Relaxed structures from a DFT study of these cases:
- a Ga vacancy near the interface of amorphous SiO2 on amorphous InGaZnO4
- a Ga vacancy with added 2 H near the interface of amorphous SiO2 on amorphous InGaZnO4

They can include metastable forms and reference structures, such as a clean host or a free molecule. Learned potentials proposed many of the starting structures, and made any amorphous part.

A periodic cell (Ga19H2In20O150Si35Zn20, net moment 1 μB), relaxed in r2SCAN:
246
Lattice="11 0 0 0 11 0 0 0 26.3236" pbc="T T T"
O 6.883 4.552 0.002
Si 9.329 10.09 0.107
O 4.753 10.293 0.082
O 7.636 9.975 0.18
O 6.726 1.9 0.407
O 9.771 0.562 0.451
O 1.562 7.475 0.519
Zn 8.844 2.159 0.624
O 4.646 3.762 0.581
Zn 0.467 5.784 0.587
Ga 6.29 0.163 0.729
O 2.164 2.506 0.726
O 2.097 10.427 0.807
In 5.421 5.806 0.953
O 9.563 6.028 0.996
O 6.667 7.472 1.157
O 10.025 9.042 1.161
In 8.663 7.582 1.905
Ga 0.933 8.73 1.899
Zn 3.01 3.884 1.975
In 1.893 1.008 2.192
O 9.06 3.246 2.194
O 1.084 4.743 2.199
O 6.067 10.807 2.494
O 4.313 5.415 2.697
Zn 4.622 9.398 2.676
O 2.713 8.465 2.832
Ga 10.707 3.627 2.872
O 10.973 7.482 3.088
O 0.737 10.258 3.136
O 6.023 2.862 3.176
O 0.465 2.03 3.339
O 3.515 10.942 3.313
O 3.154 2.547 3.438
Zn 7.878 2.519 3.501
O 8.197 8.601 3.647
Zn 3.674 7.009 3.748
Ga 5.577 4.527 3.799
O 7.04 5.642 3.885
Zn 0.819 5.919 3.915
Zn 7.429 10.33 3.859
In 5.037 1.227 3.999
Ga 2.251 9.859 4.15
O 5.151 8.242 4.219
O 8.568 0.864 4.26
O 10.387 4.544 4.503
In 10.649 0.629 4.672
Zn 6.863 7.445 4.802
In 9.985 8.19 4.798
O 2.438 6.146 4.962
Ga 2.558 2.21 5.162
O 6.183 10.927 5.274
O 1.758 0.558 5.391
In 8.437 4.987 5.37
O 4.806 4.602 5.473
O 7.314 3.2 5.606
O 2.684 9.023 5.696
O 8.583 7.008 5.807
O 10.587 9.856 5.766
O 4.254 1.882 5.908
Zn 5.064 9.366 5.925
O 0.243 7.026 6.125
O 1.86 3.568 6.247
O 10.113 1.863 6.34
Ga 3.17 4.951 6.281
In 7.937 1.263 6.395
Zn 10.865 3.662 6.366
Ga 1.967 7.528 6.515
Ga 5.693 3.54 6.759
O 6.219 7.979 6.863
O 9.472 4.825 7.26
In 2.019 10.479 7.251
O 3.248 6.444 7.401
O 8.148 10.486 7.5
Ga 4.53 0.96 7.647
O 6.133 1.865 7.623
Ga 10.111 6.607 7.562
Zn 10.029 9.844 7.629
O 4.284 10.134 7.568
O 6.528 4.954 7.762
O 3.965 3.904 7.89
Ga 7.543 8.762 7.878
Zn 5.305 6.615 7.959
O 2.774 1.243 8.207
O 1.669 8.585 8.181
O 9.27 8.106 8.261
Zn 10.346 1.655 8.378
O 0.339 10.979 8.438
O 8.473 2.267 8.476
Ga 2.387 3.004 8.459
O 0.569 3.216 8.745
Ga 7.975 4.136 8.73
O 0.53 6.074 8.739
Ga 6.846 1.504 9.425
In 2.376 6.952 9.425
O 4.479 7.561 9.515
O 6.899 8.993 9.613
O 5.083 0.687 9.683
Ga 10.795 4.654 9.68
In 4.814 9.578 9.721
Zn 4.826 4.083 9.806
O 6.604 3.332 9.974
O 9.037 4.915 9.963
Zn 0.964 9.646 9.982
O 3.145 3.015 10.246
O 3.58 5.526 10.611
H 7.006 6.831 10.556
O 2.884 10.106 10.702
O 10.361 10.398 10.807
O 7.681 0.732 10.886
In 8.412 9.697 10.854
In 3.19 1.104 10.965
O 6.496 6.152 11.016
O 1.463 7.996 11.087
O 0.612 4.963 11.334
O 9.762 2.536 11.429
Ga 4.812 6.71 11.433
Zn 2.413 4.239 11.552
O 9.248 7.583 11.573
Ga 10.598 0.936 11.819
In 7.731 2.752 11.818
O 1.308 1.599 11.953
H 7.279 5.26 12.123
O 4.736 8.501 12.06
O 5.702 2.472 12.395
In 0.241 6.867 12.357
Zn 10.535 3.879 12.592
In 2.716 8.955 12.73
O 7.551 4.607 12.823
O 7.564 9.426 12.759
O 3.6 1.032 13.061
O 4.559 5.694 13.159
O 9.91 0.034 13.356
O 2.192 6.864 13.423
Zn 8.454 7.789 13.425
Si 5.1 1.473 13.547
O 2.453 4.157 13.489
Ga 5.767 9.163 13.53
Zn 7.906 0.203 13.586
O 10.208 5.523 13.634
O 10.344 8.353 13.643
O 5.943 0.082 13.664
O 1.329 10.108 13.744
Si 3.1 5.612 13.942
In 1.902 2.032 13.977
O 8.207 2.077 13.991
O 10.848 2.674 14.1
In 5.882 4.15 14.054
Si 10.785 9.854 14.103
O 6.668 7.697 14.36
O 4.089 9.188 14.529
O 5.038 2.43 14.831
Si 9.463 2.52 14.945
Si 9.749 5.434 15.187
O 8.646 6.616 15.447
O 9.089 3.998 15.515
O 3.383 5.645 15.532
O 6.319 5.302 15.634
Si 7 6.721 15.64
O 10.309 9.982 15.661
O 2.096 2.041 15.957
O 0.042 5.647 16.125
Si 4.044 9.691 16.088
O 9.73 1.513 16.178
O 5.371 10.586 16.295
O 2.729 10.535 16.471
O 7.883 10.75 16.515
Si 9.488 10.979 16.633
O 6.622 7.469 17.021
Si 2.465 1.018 17.117
O 4.391 3.745 17.08
Si 3.58 5.12 17.055
O 4.175 8.471 17.13
Si 6.499 0.184 17.262
O 6.311 1.788 17.399
Si 0.562 5.49 17.636
O 2.085 4.946 17.677
Si 4.958 2.522 17.943
Si 5.244 7.519 17.88
O 3.784 1.413 17.994
O 4.455 6.12 17.99
O 1.268 0.957 18.201
O 9.956 10.734 18.152
O 0.525 6.98 18.283
O 10.574 4.52 18.486
O 6.427 10.556 18.757
Si 10.925 0.699 19.025
O 10.061 2.045 19.283
O 5.729 8.082 19.33
O 5.342 3.074 19.425
O 2.567 8.078 19.61
Si 1.113 7.366 19.724
Si 10.336 3.553 19.76
Si 5.835 9.607 19.914
O 4.302 9.946 20.336
O 0.297 0.023 20.436
O 3.121 4.039 20.433
O 0.128 8.392 20.495
O 1.288 6.017 20.587
O 0.657 3.492 20.681
Si 4.699 3.846 20.672
O 9.111 4.095 20.699
O 5.291 5.346 20.873
Si 3.303 8.797 20.869
Si 1.761 4.569 21.096
Si 0.589 9.717 21.322
O 6.687 9.769 21.271
O 4.039 7.634 21.743
O 2.152 9.543 21.725
O 4.941 3.002 22.03
Si 5.019 6.392 22.076
Si 8.816 3.954 22.283
O 6.474 6.963 22.442
O 7.525 3.028 22.539
O 1.92 4.701 22.694
O 10.797 9.843 22.701
Si 6.722 10.36 22.796
O 6.047 0.829 22.889
O 8.894 8.04 22.855
Si 6.09 2.429 23.004
O 10.149 3.408 23.014
O 8.539 5.404 23.021
O 8.302 10.603 23.111
Si 7.854 6.876 23.232
O 4.378 5.545 23.331
Si 9.418 9.484 23.412
Si 2.927 5.045 23.895
O 6.06 9.364 23.861
O 5.765 2.894 24.526
Si 10.57 3.424 24.584
O 2.375 6.333 24.727
O 0.741 2.337 24.821
O 2.975 3.682 24.789
O 7.588 6.917 24.843
O 9.704 9.441 24.992
O 2.998 0.911 25.13
O 2.847 9.073 25.08
O 10.912 4.916 25.176
O 9.137 3.159 25.341
Si 2.25 2.358 25.431
In 8.714 5.259 25.644
Si 2.765 7.562 25.713
In 6.196 8.447 25.653
Si 3.157 10.464 25.901
Si 5.947 3.218 26.099
O 4.318 7.271 26.2

A periodic cell (Ga19H2In20O150Si35Zn20, net moment 1 μB), relaxed in r2SCAN:
246
Lattice="11 0 0 0 11 0 0 0 26.3236" pbc="T T T"
O 6.88 4.57 0.023
Si 9.318 10.106 0.083
O 4.734 10.321 0.104
O 7.625 9.993 0.164
O 9.755 0.586 0.388
O 6.713 1.926 0.411
Zn 0.482 5.819 0.545
O 1.569 7.51 0.518
Zn 8.849 2.182 0.618
O 4.631 3.801 0.574
Ga 6.286 0.186 0.72
O 2.17 2.53 0.714
O 2.078 10.441 0.82
In 5.423 5.832 0.961
O 9.585 6.079 0.974
O 6.672 7.496 1.163
O 10.022 9.089 1.163
In 8.674 7.607 1.907
Ga 0.952 8.784 1.882
Zn 3.034 3.913 1.972
O 9.081 3.339 2.133
In 1.938 1.051 2.195
O 1.127 4.799 2.159
O 6.099 10.833 2.491
O 4.346 5.455 2.721
Zn 4.665 9.422 2.68
Ga 10.733 3.694 2.82
O 2.751 8.502 2.824
O 10.997 7.545 3.083
O 0.455 2.071 3.248
O 6.021 2.924 3.16
O 0.751 10.279 3.171
O 3.558 10.977 3.313
O 3.16 2.567 3.426
Zn 7.894 2.643 3.452
O 8.2 8.613 3.648
Ga 5.621 4.586 3.826
Zn 3.702 7.05 3.763
Zn 7.514 10.383 3.815
O 7.08 5.711 3.924
Zn 0.879 5.986 3.862
In 5.098 1.255 4.002
Ga 2.297 9.891 4.135
O 8.59 0.972 4.164
O 5.176 8.282 4.246
O 10.433 4.636 4.441
In 10.675 0.702 4.616
Zn 6.905 7.495 4.849
In 10.017 8.287 4.78
O 2.455 6.203 4.972
Ga 2.604 2.235 5.17
O 6.292 10.951 5.266
O 1.746 0.599 5.391
In 8.502 5.045 5.398
O 7.379 3.278 5.534
O 4.841 4.638 5.499
O 2.666 9.091 5.704
O 10.143 10.048 5.763
O 4.28 1.858 5.889
O 8.666 7.064 5.86
Zn 5.127 9.407 5.914
O 0.272 7.232 6.149
O 10.183 1.985 6.247
O 1.926 3.622 6.208
In 8.024 1.326 6.285
Zn 10.961 3.781 6.272
Ga 3.205 5.005 6.303
Ga 2.014 7.592 6.541
Ga 5.768 3.606 6.768
O 6.282 8.032 6.898
O 9.616 4.901 7.239
In 2.126 10.575 7.271
O 3.227 6.479 7.429
O 6.24 1.926 7.497
Ga 10.072 6.749 7.509
O 4.328 10.156 7.525
Ga 4.663 0.976 7.654
Zn 10.01 10.022 7.697
O 6.645 4.975 7.763
O 8.012 10.755 7.802
O 4.068 3.965 7.946
Ga 7.526 8.908 7.933
Zn 5.442 6.617 8.075
O 1.741 8.706 8.228
O 2.918 1.304 8.251
Zn 10.518 1.806 8.266
O 9.268 8.282 8.28
O 0.41 0.096 8.397
O 8.639 2.316 8.393
Ga 2.543 3.049 8.586
O 0.721 3.326 8.789
Ga 7.99 4.084 8.798
O 0.448 6.269 8.776
Ga 7.144 1.284 9.172
In 2.332 7.051 9.444
O 5.346 0.593 9.539
O 4.496 7.524 9.534
Ga 10.819 4.761 9.602
O 6.92 8.967 9.672
In 4.854 9.543 9.72
O 6.733 3.08 9.895
Zn 5.008 4.049 9.882
O 9.052 4.973 9.949
Zn 1.091 9.748 10.002
O 3.311 3.061 10.353
O 6.006 5.556 10.746
O 3.029 10.192 10.736
O 7.846 0.592 10.838
O 3.176 5.692 10.757
O 10.401 10.347 10.758
H 8.922 6.559 10.878
In 8.582 9.358 10.851
In 3.485 1.158 11.128
O 1.45 8.108 11.165
O 9.593 2.352 11.395
O 0.448 4.895 11.368
Ga 4.66 6.599 11.433
O 9.218 7.308 11.449
H 6.61 5.152 11.474
Zn 2.27 4.189 11.572
Ga 10.633 0.867 11.818
In 7.495 2.57 11.845
O 1.34 1.582 11.914
O 5.454 1.919 12.114
O 4.734 8.372 12.101
In 0.259 6.837 12.373
Zn 10.188 3.89 12.49
O 7.333 4.448 12.645
O 7.586 9.286 12.703
In 2.729 8.935 12.791
O 4.502 5.64 13.208
O 3.506 0.839 13.306
O 9.924 10.951 13.336
Zn 8.49 7.618 13.385
O 2.388 4.107 13.519
O 2.131 6.818 13.481
Ga 5.783 9.013 13.548
Zn 7.927 0.02 13.588
Si 5.062 1.278 13.577
O 10.019 5.526 13.625
O 10.322 8.284 13.638
O 1.312 10.041 13.802
O 5.953 10.912 13.754
O 8.123 1.921 13.958
In 1.799 2.014 13.966
O 10.716 2.663 13.967
Si 3.04 5.556 13.972
In 5.929 4.226 14.111
Si 10.768 9.764 14.118
O 6.748 7.596 14.381
O 4.094 9.063 14.577
O 5.202 2.416 14.685
Si 9.375 2.439 14.874
Si 9.693 5.347 15.212
O 8.985 3.91 15.46
O 3.337 5.611 15.56
O 8.663 6.534 15.646
O 6.299 5.299 15.749
Si 7.026 6.698 15.735
O 10.238 9.902 15.66
O 2.037 2.018 15.946
O 9.719 1.449 16.105
O 0.049 5.467 16.082
Si 4.002 9.636 16.11
O 5.309 10.556 16.329
O 2.685 10.5 16.453
O 7.835 10.724 16.509
Si 9.444 10.935 16.612
O 4.378 3.697 17.042
Si 2.414 0.983 17.095
Si 3.565 5.076 17.067
O 6.579 7.513 17.052
O 4.114 8.447 17.192
Si 6.457 0.145 17.272
O 6.268 1.749 17.41
Si 0.551 5.412 17.612
O 2.077 4.882 17.707
Si 4.914 2.484 17.942
Si 5.199 7.495 17.914
O 3.728 1.388 17.978
O 4.446 6.073 18.003
O 9.903 10.716 18.137
O 1.22 0.919 18.182
O 0.503 6.923 18.218
O 10.548 4.478 18.48
O 6.401 10.514 18.765
Si 10.88 0.671 19.01
O 10.024 2.019 19.282
O 5.28 3.049 19.423
O 5.687 8.045 19.371
O 2.524 8.035 19.577
Si 1.064 7.331 19.669
Si 10.309 3.524 19.761
Si 5.791 9.582 19.926
O 4.249 9.919 20.32
O 0.076 8.368 20.426
O 0.252 10.994 20.419
O 3.09 4.045 20.461
O 1.22 5.993 20.555
O 0.631 3.465 20.685
Si 4.667 3.831 20.677
O 9.084 4.075 20.692
Si 3.254 8.759 20.838
O 5.282 5.323 20.866
Si 1.715 4.565 21.098
Si 0.538 9.675 21.283
O 6.63 9.772 21.286
O 3.991 7.602 21.718
O 2.097 9.492 21.694
O 4.92 2.987 22.034
Si 4.988 6.378 22.058
Si 8.789 3.944 22.276
O 6.433 6.964 22.438
O 7.507 3.007 22.535
O 1.866 4.735 22.695
O 10.755 9.8 22.668
O 8.852 8.024 22.844
Si 6.685 10.358 22.81
O 6.018 0.828 22.928
Si 6.07 2.429 23.015
O 10.13 3.413 23.004
O 8.498 5.393 23.004
O 8.27 10.588 23.113
Si 7.814 6.861 23.224
O 4.346 5.535 23.312
Si 9.383 9.463 23.4
Si 2.895 5.054 23.887
O 6.021 9.36 23.87
O 5.755 2.924 24.531
Si 10.553 3.438 24.572
O 2.369 6.343 24.738
O 0.72 2.349 24.821
O 2.955 3.686 24.766
O 7.559 6.906 24.836
O 9.684 9.421 24.98
O 2.974 0.918 25.13
O 2.845 9.092 25.082
O 10.9 4.931 25.159
O 9.118 3.183 25.327
Si 2.232 2.369 25.423
In 8.707 5.274 25.654
Si 2.769 7.58 25.711
In 6.196 8.453 25.657
Si 3.144 10.479 25.91
Si 5.936 3.245 26.105
O 4.321 7.288 26.196

A periodic cell (Ga19H2In20O150Si35Zn20, charge +1, net moment 2 μB), relaxed in r2SCAN:
246
Lattice="11 0 0 0 11 0 0 0 26.3236" pbc="T T T"
O 6.887 4.537 0.03
Si 9.344 10.093 0.098
O 7.646 9.972 0.172
O 4.706 10.269 0.193
O 6.718 1.888 0.411
O 9.784 0.55 0.511
O 1.569 7.445 0.548
Zn 8.843 2.145 0.596
O 4.641 3.752 0.593
Zn 0.465 5.767 0.594
Ga 6.292 0.145 0.736
O 2.108 2.488 0.729
O 2.032 10.384 0.817
In 5.442 5.798 0.978
O 9.565 5.998 1.035
O 10.038 9.019 1.131
O 6.693 7.464 1.169
Zn 3.016 3.877 1.934
In 8.688 7.582 1.926
Ga 0.923 8.747 1.888
In 1.849 0.991 2.184
O 9.121 3.178 2.205
O 1.089 4.735 2.225
O 6.075 10.832 2.514
Zn 4.584 9.419 2.618
O 4.312 5.417 2.708
Ga 10.732 3.617 2.917
O 2.669 8.476 2.852
O 10.94 7.5 3.104
O 6.062 2.882 3.215
O 0.707 10.287 3.154
O 3.483 10.943 3.299
O 3.197 2.548 3.384
O 0.559 2.072 3.495
Zn 7.894 2.456 3.454
Zn 3.663 7.021 3.725
O 8.191 8.612 3.672
Ga 5.566 4.537 3.82
In 5.009 1.245 3.945
O 7.04 5.642 3.88
Zn 0.81 5.936 3.897
Zn 7.383 10.325 3.915
O 5.142 8.264 4.172
Ga 2.228 9.868 4.167
O 8.547 0.852 4.311
O 10.364 4.555 4.531
In 10.631 0.612 4.723
Zn 6.84 7.443 4.774
In 9.962 8.176 4.834
O 2.419 6.181 4.957
Ga 2.469 2.234 5.057
O 6.108 10.968 5.31
O 1.776 0.551 5.42
In 8.421 4.979 5.356
O 4.807 4.668 5.497
O 7.266 3.227 5.73
O 2.707 9.025 5.713
O 4.218 1.955 5.84
O 8.55 6.998 5.838
O 10.661 9.817 5.79
Zn 5.013 9.34 5.896
O 1.819 3.581 6.169
O 0.214 6.986 6.162
Ga 3.13 4.948 6.259
In 7.875 1.273 6.445
O 10.065 1.878 6.359
Zn 10.845 3.667 6.395
Ga 1.941 7.527 6.497
Ga 5.638 3.549 6.784
O 6.176 7.958 6.832
O 9.371 4.812 7.32
In 2.022 10.472 7.27
Ga 4.513 0.961 7.419
O 3.188 6.429 7.413
O 8.172 10.433 7.401
Ga 10.085 6.588 7.605
Zn 10.046 9.821 7.643
O 4.314 10.15 7.587
O 6.049 1.87 7.748
Ga 7.53 8.739 7.811
O 3.898 3.903 7.851
O 6.4 4.918 7.923
Zn 5.23 6.652 7.954
O 1.623 8.571 8.181
O 2.854 1.215 8.257
O 9.245 8.096 8.289
O 0.345 0 8.424
Zn 10.319 1.643 8.36
O 8.42 2.214 8.528
Ga 2.392 2.97 8.485
O 0.567 3.201 8.701
Ga 7.969 4.109 8.674
O 0.426 6.028 8.82
In 2.312 6.912 9.418
O 4.416 7.61 9.501
Ga 6.814 1.508 9.611
O 6.897 8.994 9.553
Zn 4.874 4.15 9.689
In 4.817 9.597 9.737
Ga 10.789 4.544 9.782
O 5.188 0.621 10.02
Zn 0.991 9.618 9.963
O 6.6 3.327 10.096
O 8.991 4.705 10.069
O 3.184 3.017 10.242
O 3.636 5.535 10.541
H 6.931 7.023 10.455
O 2.856 10.083 10.7
O 10.353 10.339 10.721
In 8.442 9.6 10.778
In 3.216 1.083 10.899
O 6.499 6.29 10.916
O 7.883 0.835 11.028
O 1.468 7.979 11.093
O 0.738 4.974 11.312
O 10.08 2.657 11.404
Ga 4.795 6.777 11.369
Zn 2.585 4.258 11.572
O 9.25 7.538 11.567
Ga 10.58 0.913 11.671
In 8.102 3.175 11.685
O 1.344 1.4 11.928
H 7.263 5.521 12.023
O 4.743 8.542 12.061
In 0.253 6.837 12.341
O 5.776 2.618 12.528
In 2.715 8.969 12.72
O 7.536 9.414 12.655
Zn 0.129 3.796 12.78
O 7.567 4.898 12.751
O 3.674 1.006 13.013
Zn 7.891 0.394 13.086
O 4.522 5.771 13.111
O 9.907 0.055 13.245
Zn 8.444 7.824 13.414
Si 5.134 1.455 13.519
O 2.363 4.279 13.463
O 2.181 6.976 13.481
Ga 5.79 9.204 13.528
O 10.331 5.451 13.619
O 10.361 8.377 13.57
O 6.024 0.128 13.677
O 8.305 2.222 13.746
O 1.302 10.181 13.823
In 5.937 4.352 13.936
Si 3.066 5.68 13.94
In 1.771 1.378 13.993
Si 10.707 9.88 14.059
O 10.963 2.533 14.21
O 6.691 7.789 14.432
O 4.078 9.269 14.511
O 5.156 2.552 14.723
Si 9.463 2.51 14.863
Si 9.803 5.42 15.149
O 8.693 6.617 15.351
O 9.125 3.989 15.45
O 3.434 5.662 15.515
O 6.354 5.341 15.607
O 10.194 9.988 15.592
Si 7.062 6.754 15.656
O 2.424 1.864 15.807
O 9.521 1.482 16.101
O 0.058 5.634 16.129
Si 4.048 9.655 16.109
O 5.304 10.647 16.309
O 2.713 10.407 16.623
O 7.81 10.646 16.636
Si 9.39 10.957 16.613
O 4.395 3.702 17.026
Si 3.613 5.106 17.031
Si 2.527 0.963 17.124
O 6.737 7.403 17.098
O 4.289 8.386 17.056
Si 6.441 0.173 17.317
O 6.291 1.788 17.408
Si 0.583 5.46 17.637
O 2.117 4.939 17.65
Si 5.317 7.463 17.897
O 1.214 1.102 18.045
Si 4.95 2.527 17.972
O 4.517 6.065 17.985
O 3.781 1.406 18.064
O 9.991 10.738 18.087
O 0.517 6.942 18.293
O 10.616 4.464 18.475
O 6.308 10.578 18.814
Si 10.951 0.712 18.953
O 10.053 2.013 19.302
O 5.329 3.128 19.427
O 5.719 8.069 19.352
Si 1.062 7.335 19.748
O 2.535 8.012 19.653
Si 10.352 3.523 19.765
Si 5.77 9.588 19.961
O 0.445 10.994 20.303
O 3.122 4.121 20.441
O 4.234 9.895 20.381
O 0.072 8.389 20.474
O 1.187 5.996 20.637
O 0.675 3.451 20.69
Si 4.693 3.885 20.687
O 9.123 4.083 20.686
O 5.329 5.361 20.915
Si 3.251 8.739 20.92
Si 1.738 4.566 21.122
Si 0.563 9.72 21.274
O 6.621 9.754 21.318
O 4.008 7.596 21.797
O 2.088 9.465 21.776
O 4.915 3.013 22.031
Si 5.02 6.384 22.128
Si 8.803 3.956 22.267
O 7.505 3.036 22.524
O 6.454 6.995 22.515
O 10.693 9.961 22.59
O 1.915 4.68 22.72
Si 6.649 10.367 22.835
O 5.992 0.844 22.897
O 8.89 8.065 22.866
Si 6.07 2.442 23.001
O 10.133 3.409 23.008
O 8.535 5.414 22.988
Si 7.87 6.882 23.24
O 8.222 10.61 23.166
O 4.383 5.51 23.368
Si 9.388 9.53 23.394
Si 2.928 5.008 23.919
O 5.969 9.402 23.922
O 5.766 2.91 24.53
Si 10.556 3.412 24.574
O 0.718 2.312 24.808
O 2.968 3.637 24.802
O 2.382 6.287 24.77
O 7.63 6.915 24.86
O 9.747 9.505 24.965
O 2.848 9.038 25.108
O 2.975 0.873 25.166
O 10.901 4.896 25.189
O 9.118 3.15 25.328
Si 2.22 2.323 25.433
In 8.718 5.25 25.669
Si 2.772 7.526 25.741
In 6.213 8.417 25.661
Si 3.129 10.426 25.935
Si 5.942 3.211 26.105
O 4.329 7.253 26.229

A periodic cell (Ga19H2In20O150Si35Zn20, charge -1), relaxed in r2SCAN:
246
Lattice="11 0 0 0 11 0 0 0 26.3236" pbc="T T T"
O 6.886 4.548 0.002
Si 9.33 10.077 0.105
O 4.767 10.296 0.062
O 7.638 9.968 0.17
O 9.769 0.553 0.434
O 6.731 1.893 0.396
O 1.556 7.471 0.525
Zn 8.847 2.149 0.642
O 4.65 3.754 0.578
Zn 0.466 5.773 0.61
Ga 6.298 0.158 0.735
O 2.171 2.504 0.732
O 2.115 10.44 0.803
In 5.425 5.798 0.964
O 9.562 6.022 1.001
O 6.678 7.459 1.156
O 10.021 9.032 1.164
In 8.67 7.57 1.929
Ga 0.923 8.708 1.926
Zn 3.002 3.879 1.993
In 1.897 0.999 2.203
O 9.05 3.228 2.212
O 1.074 4.73 2.215
O 6.076 10.792 2.492
O 4.305 5.395 2.694
Zn 4.628 9.387 2.699
O 2.692 8.45 2.843
Ga 10.698 3.61 2.892
O 10.947 7.464 3.099
O 0.744 10.256 3.124
O 6.021 2.843 3.168
O 0.454 2.008 3.339
O 3.516 10.924 3.309
O 3.154 2.533 3.446
Zn 7.877 2.496 3.536
Zn 3.66 6.992 3.746
O 8.197 8.593 3.663
Ga 5.575 4.506 3.798
O 7.04 5.619 3.879
Zn 7.414 10.312 3.901
In 5.034 1.212 4.001
Zn 0.792 5.904 3.955
O 5.149 8.203 4.195
Ga 2.244 9.855 4.167
O 8.573 0.835 4.279
O 10.373 4.525 4.516
In 10.658 0.607 4.693
Zn 6.848 7.421 4.809
In 9.971 8.173 4.828
O 2.434 6.134 4.962
Ga 2.586 2.208 5.186
O 6.123 10.886 5.262
O 1.797 0.551 5.39
In 8.416 4.968 5.393
O 4.803 4.591 5.466
O 7.313 3.161 5.593
O 2.739 8.997 5.691
O 10.756 9.797 5.738
O 8.564 6.991 5.809
O 4.292 1.905 5.928
Zn 5.025 9.328 5.934
O 0.239 6.981 6.131
O 1.867 3.567 6.241
O 10.129 1.848 6.346
Ga 3.177 4.949 6.291
In 7.955 1.259 6.43
Zn 10.876 3.647 6.395
Ga 1.965 7.516 6.514
Ga 5.661 3.485 6.751
O 6.203 7.943 6.843
O 8.255 10.361 7.208
O 9.464 4.797 7.26
In 2.064 10.458 7.254
O 3.246 6.433 7.408
Ga 10.126 6.571 7.598
Zn 10.1 9.781 7.593
O 4.289 10.127 7.596
Ga 4.559 0.944 7.697
O 6.16 1.832 7.658
O 6.543 4.91 7.711
Ga 7.554 8.755 7.809
O 3.971 3.895 7.894
Zn 5.335 6.588 7.993
O 2.794 1.244 8.205
O 1.659 8.556 8.156
O 9.274 8.083 8.255
Zn 10.365 1.611 8.394
O 0.371 10.956 8.4
O 8.479 2.178 8.5
Ga 2.395 2.998 8.474
O 0.569 3.192 8.727
Ga 7.965 4.081 8.698
O 0.526 6.027 8.756
In 2.374 6.948 9.435
Ga 6.857 1.467 9.544
O 4.493 7.569 9.507
O 6.925 9.2 9.492
O 5.09 0.695 9.731
Ga 10.784 4.598 9.712
Zn 4.829 4.066 9.829
In 4.833 9.577 9.776
O 6.606 3.322 9.961
O 9.018 4.812 9.955
Zn 0.981 9.675 9.994
O 3.133 3.023 10.255
O 3.619 5.531 10.599
O 2.881 10.109 10.69
O 10.353 10.437 10.729
In 8.517 9.452 10.83
H 7.282 6.696 10.855
O 7.746 0.775 11.022
In 3.162 1.106 10.982
O 6.503 6.116 10.95
O 1.428 8.004 11.059
O 0.621 4.996 11.323
O 9.821 2.603 11.428
Ga 4.853 6.728 11.422
O 9.087 7.509 11.498
Zn 2.426 4.285 11.555
Ga 10.565 0.948 11.786
In 7.793 2.916 11.804
O 1.29 1.591 11.943
O 4.715 8.513 12.05
H 7.198 5.323 12.156
In 0.016 6.95 12.222
O 5.736 2.55 12.402
Zn 10.651 3.894 12.642
O 7.479 9.442 12.66
In 2.667 8.899 12.757
O 7.53 4.71 12.867
O 3.611 1.117 13.049
Zn 7.859 0.305 13.182
O 4.536 5.724 13.155
O 9.895 0.036 13.305
O 2.147 6.87 13.393
Zn 8.458 7.859 13.357
Si 5.119 1.537 13.537
O 2.435 4.167 13.485
Ga 5.765 9.215 13.517
O 5.927 0.133 13.643
O 10.223 5.538 13.628
O 10.364 8.376 13.709
O 1.331 10.163 13.728
O 8.213 2.109 13.916
Si 3.063 5.639 13.924
In 1.887 2.003 13.972
O 10.852 2.66 14.133
In 5.866 4.201 14.072
Si 10.779 9.885 14.094
O 6.688 7.769 14.373
O 4.079 9.216 14.521
O 5.048 2.47 14.839
Si 9.427 2.532 14.918
Si 9.736 5.455 15.168
O 9.06 4.018 15.476
O 3.354 5.662 15.52
O 8.649 6.631 15.476
O 6.285 5.376 15.642
Si 7.011 6.777 15.637
O 10.335 10.072 15.657
O 2.109 2.062 15.953
O 0.029 5.628 16.125
Si 4.037 9.715 16.077
O 9.637 1.558 16.191
O 5.359 10.614 16.294
O 2.721 10.554 16.48
Si 9.466 0.013 16.629
O 7.875 10.719 16.586
Si 3.575 5.143 17.038
O 6.627 7.512 17.033
Si 2.467 1.042 17.114
O 4.396 3.772 17.079
O 4.166 8.495 17.122
Si 6.487 0.196 17.269
O 6.316 1.805 17.395
Si 0.557 5.486 17.627
O 2.086 4.956 17.68
Si 4.963 2.541 17.928
Si 5.238 7.544 17.867
O 3.787 1.436 17.992
O 4.444 6.146 17.978
O 9.972 10.759 18.143
O 1.276 1.006 18.209
O 0.516 6.975 18.283
O 10.581 4.519 18.499
O 6.369 10.594 18.776
Si 10.935 0.712 19.021
O 10.061 2.046 19.315
O 5.698 8.101 19.333
O 5.346 3.087 19.418
O 2.555 8.084 19.616
Si 1.103 7.365 19.72
Si 10.34 3.557 19.771
Si 5.807 9.622 19.921
O 0.322 0.018 20.424
O 3.122 4.041 20.441
O 4.279 9.952 20.375
O 0.113 8.387 20.492
O 1.288 6.023 20.594
O 0.657 3.498 20.7
Si 4.702 3.847 20.666
O 9.116 4.103 20.712
O 5.291 5.346 20.876
Si 3.288 8.789 20.884
Si 1.763 4.576 21.102
Si 0.579 9.712 21.316
O 6.674 9.773 21.274
O 2.132 9.516 21.749
O 4.028 7.622 21.751
O 4.949 2.998 22.023
Si 5.018 6.389 22.079
Si 8.817 3.949 22.292
O 6.475 6.96 22.439
O 7.531 3.013 22.54
O 1.925 4.711 22.7
O 10.772 9.855 22.687
Si 6.705 10.351 22.802
O 6.037 0.823 22.906
O 8.893 8.031 22.854
Si 6.091 2.424 23.005
O 10.149 3.405 23.028
O 8.53 5.394 23.035
O 8.284 10.591 23.128
Si 7.85 6.871 23.237
O 4.386 5.541 23.339
Si 9.409 9.477 23.414
Si 2.931 5.048 23.903
O 6.044 9.346 23.859
O 5.769 2.902 24.522
Si 10.574 3.423 24.597
O 2.382 6.338 24.733
O 0.747 2.337 24.828
O 2.977 3.685 24.793
O 7.584 6.916 24.845
O 9.71 9.425 24.991
O 3.009 0.917 25.122
O 2.851 9.072 25.085
O 10.917 4.916 25.183
Si 2.257 2.358 25.438
O 9.145 3.157 25.358
In 8.714 5.259 25.649
Si 2.764 7.564 25.726
In 6.191 8.446 25.663
Si 3.168 10.469 25.899
Si 5.951 3.214 26.099
O 4.315 7.271 26.218
